Relaxed point defects in Mg2SbN3 (Cmc21)

Each is one defect in a periodic cell, named by the atoms that it adds and removes. Nearby atoms may have rearranged, and its site needn't be the most stable one. Unless it was free, the lattice is the bulk crystal's, which may come from another functional.

One N vacancy (Mg24N35Sb12, charge +1), loosely relaxed in r2SCAN:
71
Lattice="10.2555 0 0 0 0 -10.715 5.1277 8.8461 -5.3575" pbc="T T T"
N 5.111 6.802 -14.038
N 8.598 6.94 -13.966
N 11.899 6.933 -13.976
Sb 5.119 4.851 -13.4
Mg 8.52 4.932 -13.378
Mg 11.99 4.946 -13.377
Sb 10.259 7.813 -13.394
Mg 13.625 7.899 -13.371
Mg 6.853 7.69 -13.31
N 10.216 2.055 -11.379
N 5.129 4.996 -11.357
N 10.245 7.934 -11.354
Mg 1.735 0.965 -11.274
N 3.488 1.949 -11.27
N 6.782 1.92 -11.282
N 8.606 4.876 -11.294
N 11.9 4.869 -11.295
N 6.762 7.845 -11.272
N 13.71 7.818 -11.293
Sb 5.134 1.032 -10.726
Mg 8.513 0.964 -10.656
Mg 3.375 3.929 -10.689
Mg 6.878 3.91 -10.7
Sb 10.251 3.987 -10.707
Mg 8.509 6.847 -10.682
Mg 11.991 6.849 -10.689
Sb 5.096 6.937 -10.724
N 5.123 0.914 -8.676
N 10.275 3.821 -8.669
N 5.111 6.814 -8.683
N 8.669 1.035 -8.576
N 3.476 3.997 -8.607
N 6.773 3.978 -8.619
N 8.602 6.907 -8.605
N 11.895 6.93 -8.61
Sb 10.41 1.829 -8.065
Mg 6.927 2.004 -8.017
Mg 3.552 2.091 -7.959
Sb 5.139 4.88 -8.046
Mg 8.523 4.907 -8.017
Mg 11.99 4.95 -8.015
Mg 6.863 7.822 -8.031
Sb 10.247 7.811 -8.045
Mg 13.617 7.903 -8.021
N 10.282 2.028 -5.984
N 5.123 4.992 -6
N 10.238 7.942 -5.999
N 3.448 1.905 -5.925
N 6.756 1.932 -5.944
N 8.598 4.872 -5.937
N 11.905 4.885 -5.938
N 6.772 7.803 -5.909
N 13.722 7.837 -5.936
Sb 5.126 1.026 -5.364
Mg 8.506 0.97 -5.388
Sb 10.254 3.979 -5.406
Sb 5.102 6.933 -5.37
Mg 3.367 3.92 -5.345
Mg 6.874 3.909 -5.335
Mg 8.51 6.847 -5.335
Mg 11.991 6.86 -5.345
Mg 1.738 0.96 -5.232
N 10.253 3.872 -3.351
N 5.113 0.913 -3.323
N 8.577 1.03 -3.296
N 3.467 3.989 -3.268
N 6.776 3.98 -3.248
N 1.643 1.022 -3.086
Mg 3.419 2.029 -2.673
Mg 6.864 1.991 -2.657
Sb 10.19 1.952 -2.713
